Relaxed structures: Fm-3m PtSn2(111) on P-6m2 WC(10-11)

4 cells of PtSn2(111) on 6 of WC(10-11), with [1-21] along [10-1-2]; the film is strained by −4.2% and −4.5% in the plane and +6.2% along its normal. The learned potential PET-MAD placed the film on the substrate, for up to three pairs of terminations. DFT then relaxed up to 6 Å on each side of the interface, with the rest of the substrate held and the rest of the film rigid, and the same atoms of each slab alone.

The interface (42 C, 16 Pt, 32 Sn and 42 W atoms), relaxed in r2SCAN+rVV10:
132
Lattice="0 7.5774 0 -8.7147 0 0 0 0 40.96" pbc="T T F"
C -5.812 2.945 6.753
C -2.908 2.945 6.753
C -0.003 2.945 6.753
C -7.265 6.734 6.753
C -4.36 6.734 6.753
C -1.455 6.734 6.753
W -7.26 1.397 7.039
W -4.355 1.397 7.039
W -1.45 1.397 7.039
W -8.713 5.185 7.039
W -5.808 5.185 7.039
W -2.903 5.185 7.039
C -5.81 0.858 8.595
C -2.905 0.858 8.595
C -0.001 0.858 8.595
C -7.263 4.646 8.595
C -4.358 4.646 8.595
C -1.453 4.646 8.595
W -5.811 3.023 8.888
W -2.906 3.023 8.888
W -0.001 3.023 8.888
W -7.263 6.812 8.888
W -4.358 6.812 8.888
W -1.453 6.812 8.888
C -7.264 2.512 10.491
C -4.359 2.512 10.491
C -1.454 2.512 10.491
C -5.811 6.301 10.491
C -2.906 6.301 10.491
C -0.001 6.301 10.491
W -5.81 0.901 10.795
W -2.905 0.901 10.795
W 0 0.901 10.795
W -7.262 4.69 10.795
W -4.357 4.69 10.795
W -1.452 4.69 10.795
C -7.262 0.393 12.374
C -4.357 0.393 12.374
C -1.452 0.393 12.374
C -5.81 4.182 12.374
C -2.905 4.182 12.374
C 0 4.182 12.374
W -7.262 2.566 12.687
W -4.357 2.566 12.687
W -1.452 2.566 12.687
W -5.81 6.355 12.687
W -2.905 6.355 12.687
W 0 6.355 12.687
C -5.809 2.06 14.253
C -2.902 2.053 14.273
C -0.004 2.058 14.264
C -7.263 5.849 14.253
C -4.354 5.846 14.264
C -1.455 5.842 14.273
W -7.266 0.448 14.554
W -4.349 0.446 14.56
W -1.455 0.44 14.568
W -5.806 4.237 14.554
W -2.902 4.229 14.568
W -0.009 4.235 14.56
C -7.264 3.738 16.121
C -4.35 3.736 16.145
C -5.808 7.527 16.121
C -0.006 7.525 16.145
C -1.459 3.724 16.172
C -2.898 7.513 16.172
W -5.803 2.119 16.43
W -7.269 5.908 16.43
W -2.901 2.095 16.482
W -0.009 2.113 16.453
W -4.348 5.901 16.454
W -1.456 5.884 16.482
C -7.262 1.654 17.937
C -5.809 5.442 17.937
C -4.362 1.578 18
C -1.444 1.556 18.043
C -2.912 5.345 18.043
C -8.709 5.368 17.999
W -5.855 0.048 18.22
W -7.216 3.838 18.218
W -4.372 3.782 18.289
W -8.699 7.572 18.288
W -1.429 3.729 18.352
W -2.927 7.517 18.353
Sn -7.884 2.237 20.254
Sn -3.161 2.245 20.26
Sn -5.171 6.025 20.251
Sn -1.185 6.032 20.259
Pt -5.523 3.523 21.003
Pt -7.535 7.31 20.993
Pt -1.151 3.602 21.507
Pt -3.193 7.391 21.508
Sn -5.486 1.084 22.243
Sn -7.574 4.876 22.243
Sn -0.987 1.02 22.444
Sn -3.355 4.81 22.445
Sn -5.496 3.634 24.128
Sn -7.562 7.423 24.129
Sn -1.059 3.687 24.238
Sn -3.282 7.477 24.239
Pt -5.459 1.165 25.272
Pt -1.056 1.161 25.299
Pt -3.285 4.95 25.298
Pt -7.598 4.954 25.272
Sn -7.618 2.428 26.298
Sn -3.26 2.428 26.298
Sn -5.439 6.216 26.298
Sn -1.081 6.216 26.298
Sn -5.439 1.16 28.147
Sn -1.082 1.16 28.147
Sn -7.618 4.948 28.147
Sn -3.26 4.948 28.147
Pt -7.617 2.425 29.202
Pt -3.26 2.425 29.202
Pt -5.439 6.214 29.202
Pt -1.081 6.214 29.202
Sn -5.439 3.691 30.244
Sn -1.081 3.691 30.244
Sn -7.617 7.48 30.244
Sn -3.26 7.48 30.244
Sn -7.617 2.423 32.111
Sn -3.26 2.423 32.111
Sn -5.439 6.212 32.111
Sn -1.081 6.212 32.111
Pt -5.439 3.69 33.019
Pt -1.082 3.69 33.019
Pt -7.618 7.479 33.019
Pt -3.261 7.479 33.019
Sn -5.439 1.169 34.203
Sn -1.082 1.169 34.203
Sn -7.618 4.958 34.203
Sn -3.26 4.958 34.203

The strained slab of Fm-3m PtSn2(111) alone (16 Pt and 32 Sn atoms), relaxed in r2SCAN+rVV10:
48
Lattice="0 7.5774 0 -8.7147 0 0 0 0 28" pbc="T T F"
Sn -7.614 2.297 7.044
Sn -3.257 2.297 7.044
Sn -5.435 6.086 7.044
Sn -1.078 6.086 7.044
Pt -5.435 3.498 8.238
Pt -1.078 3.498 8.238
Pt -7.614 7.287 8.238
Pt -3.257 7.287 8.238
Sn -5.435 0.97 9.132
Sn -1.078 0.97 9.132
Sn -7.614 4.759 9.132
Sn -3.257 4.759 9.132
Sn -5.435 3.558 10.994
Sn -1.078 3.558 10.994
Sn -7.614 7.347 10.994
Sn -3.256 7.347 10.994
Pt -5.435 1.036 12.037
Pt -1.078 1.036 12.037
Pt -7.614 4.825 12.037
Pt -3.256 4.825 12.037
Sn -7.614 2.296 13.069
Sn -3.256 2.296 13.069
Sn -5.435 6.085 13.069
Sn -1.078 6.085 13.069
Sn -5.435 1.028 14.918
Sn -1.078 1.028 14.918
Sn -7.614 4.817 14.918
Sn -3.257 4.817 14.918
Pt -7.614 2.294 15.973
Pt -3.256 2.294 15.973
Pt -5.435 6.082 15.973
Pt -1.077 6.082 15.973
Sn -5.435 3.56 17.015
Sn -1.077 3.56 17.015
Sn -7.614 7.348 17.015
Sn -3.256 7.348 17.015
Sn -7.614 2.292 18.882
Sn -3.256 2.292 18.882
Sn -5.435 6.08 18.882
Sn -1.078 6.08 18.882
Pt -5.436 3.558 19.79
Pt -1.078 3.558 19.79
Pt -7.614 7.347 19.79
Pt -3.257 7.347 19.79
Sn -5.435 1.038 20.974
Sn -1.078 1.038 20.974
Sn -7.614 4.827 20.974
Sn -3.257 4.827 20.974
